Relaxed structures from a DFT study of Cu on Zn's site next to a vacancy of Zn in ZnO (P63mc)

They can include metastable forms, forms that only their symmetry keeps from distorting, and reference structures, such as a clean host or a free molecule. Many lattices were held, and may come from another functional. Learned potentials proposed many of the starting structures, and made any amorphous part.

A supercell with the defect (1 Cu, 70 O and 68 Zn atoms, net moment 3 μB), relaxed in HSE06:
139
Lattice="0 11.2078 -5.2115 8.0885 -8.4059 -5.2115 -8.0885 -8.4059 -5.2115" pbc="T T T"
O 0.012 -9.317 -13.652
O 0.082 -3.805 -13.642
Zn -3.241 -1.872 -13.05
Zn 3.251 -1.914 -13.137
Zn -0.009 -7.463 -13.013
Zn -1.617 -4.686 -13.017
Cu 1.652 -4.659 -12.993
Zn 0.018 -1.881 -13.028
O 1.404 -4.784 -11.196
O 3.225 -7.474 -11.054
O -1.651 -4.669 -11.051
O -3.24 -1.864 -11.063
O -0.007 -1.886 -11.056
O 3.237 -1.63 -11.144
O -4.859 0.94 -11.058
O -1.608 0.918 -11.061
O 0.013 -13.093 -11.038
O -1.612 -10.284 -11.041
O 1.624 -10.277 -11.046
O -3.236 -7.47 -11.04
O -0.009 -7.494 -11.047
O 1.619 0.915 -11.046
O 4.852 0.922 -11.043
Zn 0.02 -14.96 -10.453
Zn -6.462 1.885 -10.452
Zn -1.623 -12.159 -10.44
Zn 1.621 -12.142 -10.44
Zn 0.001 -9.353 -10.418
Zn 1.62 -6.555 -10.408
Zn -1.615 -6.538 -10.425
Zn -3.255 -3.727 -10.422
Zn -0.034 -3.744 -10.4
Zn -4.851 -0.927 -10.43
Zn -1.632 -0.939 -10.419
Zn 1.533 -0.918 -10.363
Zn 4.945 -0.921 -10.372
Zn -3.225 1.863 -10.446
Zn -0.008 1.868 -10.416
Zn 3.233 1.865 -10.414
Zn 6.475 1.867 -10.422
O 1.61 -6.543 -8.45
O -3.244 1.866 -8.479
O -4.872 4.643 -8.506
O -1.618 4.678 -8.473
O -1.59 -12.18 -8.447
O 1.627 -12.161 -8.448
O -3.221 -9.357 -8.44
O 0.007 -9.356 -8.439
O 3.235 -9.346 -8.436
O -4.845 -6.534 -8.445
O -1.611 -6.537 -8.449
O 4.854 -6.547 -8.438
O -6.466 -3.727 -8.437
O -3.239 -3.719 -8.442
O -0.013 -3.735 -8.448
O 6.489 -3.726 -8.434
O -4.864 -0.9 -8.446
O -1.619 -0.93 -8.446
O 1.604 -0.919 -8.424
O 4.862 -0.924 -8.427
O -0.01 1.872 -8.442
O 3.232 1.867 -8.438
O 6.47 1.865 -8.443
O -6.485 1.964 -8.431
O 1.619 4.662 -8.441
O 4.877 4.658 -8.448
O 3.219 -3.716 -8.282
Zn 4.818 -4.643 -7.88
Zn -4.852 -10.289 -7.841
Zn -1.609 -10.299 -7.827
Zn 1.623 -10.282 -7.818
Zn 4.853 -10.279 -7.818
Zn -3.226 -7.484 -7.843
Zn 0.002 -7.479 -7.821
Zn 3.237 -7.462 -7.819
Zn -4.85 -4.665 -7.824
Zn -1.623 -4.67 -7.82
Zn 1.642 -4.654 -7.837
Zn -6.467 -1.862 -7.814
Zn -0.008 -1.874 -7.796
Zn 3.233 -1.888 -7.819
Zn 6.481 -1.873 -7.809
Zn -3.242 -1.85 -7.816
Zn -1.633 0.945 -7.803
Zn 1.606 0.95 -7.795
Zn 4.845 0.939 -7.801
Zn -4.834 0.958 -7.806
Zn -3.229 3.735 -7.784
Zn -0.015 3.745 -7.805
Zn 3.239 3.74 -7.819
Zn -1.606 6.524 -7.815
Zn 1.63 6.536 -7.837
O -6.461 -7.472 -5.867
O -3.218 -7.482 -5.867
O -3.141 3.696 -5.897
O 0.005 -7.488 -5.846
O 3.236 -7.487 -5.835
O 6.484 -7.479 -5.827
O -4.845 -4.668 -5.839
O -1.618 -4.67 -5.845
O 1.595 -4.689 -5.823
O 4.869 -4.686 -5.841
O -3.239 -1.865 -5.837
O -0.009 -1.872 -5.825
O 3.231 -1.84 -5.812
O -1.631 0.92 -5.832
O 1.604 0.943 -5.822
O 0.016 3.747 -5.834
O 3.233 3.737 -5.84
O -1.594 6.544 -5.836
O 1.633 6.541 -5.848
O 0.011 9.344 -5.82
Zn -4.832 -6.551 -5.275
Zn 3.236 -3.74 -5.283
Zn -1.609 -6.541 -5.226
Zn 1.617 -6.544 -5.21
Zn 4.853 -6.536 -5.226
Zn -3.222 -3.73 -5.226
Zn 0.002 -3.742 -5.205
Zn -4.849 -0.925 -5.205
Zn -1.622 -0.926 -5.199
Zn 1.609 -0.931 -5.209
Zn 4.855 -0.939 -5.213
Zn -3.258 1.935 -5.212
Zn -0.031 1.883 -5.22
Zn 3.229 1.871 -5.216
Zn -1.661 4.652 -5.21
Zn 1.615 4.673 -5.212
Zn 0.025 7.465 -5.212
O 3.244 -3.743 -3.265
O -3.231 -3.745 -3.237
O 0.002 -3.735 -3.221
O -1.619 -0.941 -3.215
O 1.615 -0.938 -3.225
O -0.004 1.87 -3.232
Zn 0.002 -1.871 -2.598
Zn -1.625 0.939 -2.61
Zn 1.617 0.935 -2.641
Zn -0.002 3.737 -2.611
